Relaxed structures from a DFT study of interstitial F in amorphous In-Ga-Zn oxide (In:Ga:Zn = 2:1:1)

They can include metastable forms and reference structures, such as a clean host or a free molecule. Learned potentials proposed many of the starting structures, and made any amorphous part.

A periodic cell (FGa18In36O99Zn18, charge -1), relaxed in r2SCAN:
172
Lattice="12.9428 0 0 0 12.9428 0 0 0 12.9428" pbc="T T T"
O 4.463 3.129 0.017
O 9.13 4.027 0.145
O 6.963 8.866 0.159
O 1.817 2.608 0.263
O 2.51 12.462 0.445
In 12.354 9.378 0.527
O 10.066 0.965 0.562
O 9.967 8.724 0.701
Zn 5.46 10.09 0.711
In 3.631 1.291 0.88
O 12.14 3.221 0.878
In 1.356 6.299 0.899
Zn 6.999 7.111 0.872
Zn 8.445 9.929 0.903
In 4.95 4.893 1.115
O 11.269 11.299 1.218
O 3.653 9.526 1.279
F 0.009 0.905 1.447
O 6.14 11.735 1.376
Ga 8.778 4.537 1.932
O 12.419 7.738 1.927
Zn 2.612 11.224 1.905
Zn 9.415 12.317 1.856
In 7.114 2.035 2.001
Ga 0.865 2.693 1.985
O 0.819 10.36 1.986
In 10.914 2.011 2.099
O 10.7 5.228 2.11
O 5.476 6.837 2.068
O 6.785 4.173 2.234
O 8.281 6.383 2.211
In 10.271 7.281 2.214
O 1.001 4.647 2.267
O 5.103 1.722 2.403
Ga 12.365 11.704 2.653
O 9.065 2.854 2.764
O 3.76 4.733 2.795
O 2.254 7.064 2.784
O 8.459 10.597 2.793
O 7.865 0.27 2.879
O 2.38 1.936 2.866
In 4.144 8.182 2.981
Ga 6.776 11.536 3.078
In 0.938 8.691 3.193
O 10.712 0.255 3.335
Zn 12.139 4.622 3.281
O 5.505 9.82 3.446
O 3.304 12.161 3.433
O 12.439 2.675 3.483
Ga 2.111 5.298 3.597
In 6.464 5.799 3.677
O 0.561 12.636 3.726
In 4.199 3.007 3.801
O 11.658 10.448 3.86
Ga 2.214 0.531 4.15
O 10.115 7.775 4.261
In 9.651 10.028 4.479
In 8.921 0.928 4.561
O 0.115 5.696 4.622
O 2.828 9.231 4.557
O 5.067 7.155 4.696
O 6.126 12.067 4.772
In 12.2 0.953 4.875
Zn 6.206 8.714 4.941
In 4.17 10.954 4.886
O 2.623 4.4 5.116
O 5.458 4.375 5.064
Zn 11.743 7.251 5.101
O 0.256 8.567 5.069
O 7.286 2.22 5.226
O 7.906 5.546 5.243
O 3.961 1.635 5.346
Zn 5.81 0.947 5.467
O 7.964 9.159 5.454
Ga 12.469 10.339 5.595
O 8.92 11.921 5.551
O 1.245 1.287 5.677
O 10.426 1.739 5.738
Zn 8.745 7.303 5.68
Ga 7.077 3.946 5.915
In 4.132 5.781 6.168
Ga 2.069 8.641 6.219
O 12.294 12.133 6.173
O 2.966 12.004 6.337
Ga 0.608 5.708 6.439
O 2.167 6.775 6.412
O 10.87 9.74 6.36
O 5.434 9.926 6.361
In 2.438 2.795 6.547
In 7.217 11.061 6.578
O 12.048 6.73 6.969
O 0.817 9.831 7.043
Zn 10.333 11.536 6.96
Zn 1.098 12.512 6.988
O 5.891 -0.001 7.332
Ga 9.955 1.721 7.51
O 5.32 6.945 7.496
O 0.892 4.242 7.551
O 3.678 4.238 7.637
O 8.81 7.539 7.628
Ga 3.998 12.818 7.64
O 6.844 4.334 7.735
Zn 12.362 8.516 7.727
O 3.218 8.982 7.739
Ga 5.033 8.782 7.809
O 8.162 1.816 8.005
O 2.891 1.356 8.082
O 8.69 10.784 8.145
O 10.386 0.067 8.165
O 10.427 3.315 8.236
In 7.181 6.429 8.358
Zn 5.181 3.626 8.679
Ga 9.049 9.069 8.734
Ga 6.813 0.853 8.787
O 0.028 1.733 8.837
Zn 2.278 4.886 8.848
Zn 10.539 6.495 8.759
O 6.483 9.149 8.838
Zn 8.533 3.637 8.877
In 2.116 10.322 8.931
O 0.706 11.931 8.887
O 10.863 8.579 8.995
O 3.924 11.56 8.951
In 12.216 3.729 9.207
O 5.469 1.882 9.45
O 8.92 5.523 9.379
Ga 1.752 1.489 9.53
O 0.755 8.677 9.526
In 11.918 0.101 9.58
O 12.151 5.774 9.584
Zn 9.09 12.202 9.668
O 7.31 12.728 10.198
O 2.422 5.966 10.35
O 6.598 6.72 10.328
In 12.151 9.82 10.29
O 1.475 3.19 10.389
O 10.782 11.306 10.359
O 4.625 4.219 10.515
O 8.685 8.855 10.619
O 7.754 3.327 10.728
O 10.06 0.737 10.755
In 0.509 6.904 10.794
O 2.38 0.463 10.875
In 6.502 8.974 10.911
In 4.157 12.136 10.908
In 4.648 6.232 11.095
O 2.526 10.726 11.114
O 11.318 3.33 11.192
O 4.485 8.256 11.256
In 8.009 5.351 11.365
In 5.849 2.509 11.46
O 12.727 0.367 11.61
O 11.708 8.305 11.674
O 5.641 10.809 11.717
In 2.792 3.993 11.806
Ga 9.88 8.116 11.829
In 9.246 2.222 11.923
Ga 1.341 12.169 11.93
O 0.023 10.797 12.03
In 0.027 2.355 12.091
O 4.992 0.605 12.159
O 9.68 6.349 12.152
In 2.95 9.086 12.278
In 10.833 12.3 12.317
O 0.146 5.497 12.369
In 6.918 12.475 12.402
O 6.309 5.658 12.635
O 1.258 8.048 12.648
In 11.136 4.853 12.757
O 7.342 1.633 12.872
O 3.277 5.728 12.931
O 8.779 11.591 12.894

A periodic cell (FGa18In36O99Zn18, charge -1), relaxed in HSE06:
172
Lattice="12.9428 0 0 0 12.9428 0 0 0 12.9428" pbc="T T T"
O 4.458 3.119 0.002
O 9.145 4.029 0.13
O 1.78 2.642 0.208
O 6.973 8.878 0.158
O 2.515 12.471 0.446
In 12.38 9.351 0.515
O 10.095 0.995 0.573
O 9.93 8.7 0.713
Zn 5.467 10.091 0.706
In 3.631 1.298 0.861
O 12.099 3.269 0.914
In 1.39 6.274 0.877
Zn 6.977 7.119 0.87
Zn 8.447 9.947 0.924
In 4.952 4.889 1.098
O 11.295 11.287 1.198
F 0.034 0.993 1.347
O 3.656 9.525 1.267
O 6.141 11.736 1.38
Ga 8.772 4.565 1.907
O 12.397 7.766 1.936
Zn 2.627 11.21 1.89
Zn 9.406 12.361 1.888
In 7.101 2.059 1.999
Ga 0.855 2.723 1.98
O 0.833 10.322 2.009
In 10.874 2.059 2.13
O 10.686 5.259 2.106
O 5.455 6.833 2.065
O 6.765 4.186 2.213
O 8.269 6.391 2.205
In 10.26 7.294 2.236
O 1.011 4.655 2.259
O 5.093 1.735 2.38
Ga 12.389 11.604 2.641
O 9.034 2.899 2.749
O 2.377 1.945 2.819
O 3.761 4.71 2.773
O 2.261 7.056 2.765
O 8.453 10.636 2.812
O 7.833 0.312 2.902
In 4.142 8.185 2.981
Ga 6.77 11.575 3.085
In 0.934 8.645 3.198
Zn 12.138 4.638 3.265
O 10.631 0.322 3.354
O 3.247 12.152 3.449
O 12.432 2.681 3.478
O 5.468 9.826 3.451
Ga 2.13 5.294 3.581
O 0.493 12.703 3.619
In 6.448 5.799 3.663
In 4.208 3.005 3.79
O 11.626 10.457 3.878
Ga 2.147 0.54 4.072
O 10.115 7.777 4.274
In 9.626 10.04 4.493
In 8.898 0.937 4.595
O 0.112 5.705 4.608
O 2.823 9.224 4.556
O 5.062 7.149 4.683
O 6.098 12.07 4.772
In 12.176 0.941 4.858
Zn 6.174 8.728 4.943
In 4.156 10.96 4.881
O 5.457 4.387 5.046
O 2.619 4.409 5.105
Zn 11.744 7.251 5.129
O 0.24 8.583 5.059
O 7.889 5.562 5.222
O 7.293 2.233 5.254
O 3.992 1.681 5.353
O 7.941 9.166 5.441
Zn 5.815 0.952 5.49
O 1.252 1.281 5.617
Ga 12.433 10.306 5.628
O 8.875 11.941 5.573
Zn 8.732 7.317 5.683
O 10.43 1.713 5.767
Ga 7.072 3.97 5.904
O 12.33 12.122 6.138
In 4.132 5.781 6.168
Ga 2.073 8.641 6.214
O 10.805 9.775 6.342
Ga 0.64 5.678 6.413
O 2.178 6.778 6.379
O 5.425 9.935 6.371
O 2.98 11.97 6.355
In 2.453 2.783 6.521
In 7.206 11.046 6.591
O 12.093 6.706 6.973
Zn 10.304 11.555 6.96
Zn 1.117 12.501 6.971
O 0.801 9.789 7.056
O 5.896 12.935 7.349
Ga 9.976 1.715 7.54
O 0.903 4.211 7.514
O 5.329 6.953 7.476
O 3.694 4.227 7.612
O 8.782 7.554 7.635
Ga 4.004 12.8 7.642
O 6.858 4.345 7.724
O 3.207 8.983 7.747
Zn 12.477 8.415 7.819
Ga 5.019 8.781 7.811
O 2.869 1.322 8.045
O 8.185 1.8 8.033
O 10.42 0.06 8.189
O 8.676 10.778 8.161
O 10.45 3.301 8.269
In 7.175 6.434 8.358
Zn 5.192 3.637 8.673
Ga 9.079 9.067 8.733
Ga 6.818 0.852 8.798
Zn 10.547 6.478 8.805
O 0.039 1.726 8.918
Zn 8.54 3.635 8.877
Zn 2.293 4.785 8.885
O 6.432 9.163 8.865
In 2.118 10.324 8.934
O 0.697 11.898 8.876
O 10.887 8.569 8.988
O 3.916 11.567 8.966
In 12.243 3.714 9.22
O 5.481 1.89 9.449
O 8.912 5.523 9.371
Ga 1.791 1.507 9.529
In 11.945 0.077 9.601
O 12.182 5.758 9.588
O 0.755 8.671 9.555
Zn 9.104 12.209 9.68
O 1.647 3.254 10.239
O 7.328 12.747 10.216
O 2.454 5.997 10.323
O 6.59 6.714 10.317
In 12.145 9.806 10.314
O 10.797 11.305 10.397
O 4.656 4.228 10.518
O 8.689 8.849 10.615
O 7.758 3.329 10.742
O 10.069 0.745 10.786
In 0.55 6.88 10.79
O 2.373 0.447 10.867
In 6.504 8.977 10.915
In 4.163 12.128 10.911
In 4.64 6.233 11.081
O 2.558 10.71 11.114
O 11.394 3.321 11.207
In 7.994 5.354 11.35
O 4.513 8.242 11.322
In 5.849 2.508 11.45
O 12.72 0.31 11.626
O 11.69 8.311 11.691
O 5.655 10.821 11.715
In 2.808 3.973 11.789
Ga 9.866 8.11 11.846
In 9.221 2.214 11.942
Ga 1.357 12.145 11.926
O 0.087 10.741 12.029
O 4.989 0.606 12.145
O 9.681 6.333 12.106
In 12.887 2.26 12.204
In 2.951 9.076 12.278
In 10.801 12.306 12.335
O 0.131 5.533 12.377
In 6.909 12.479 12.411
O 6.31 5.663 12.628
In 11.139 4.863 12.739
O 1.278 8.028 12.653
O 7.33 1.634 12.879
O 3.278 5.696 12.916
O 8.772 11.627 12.935
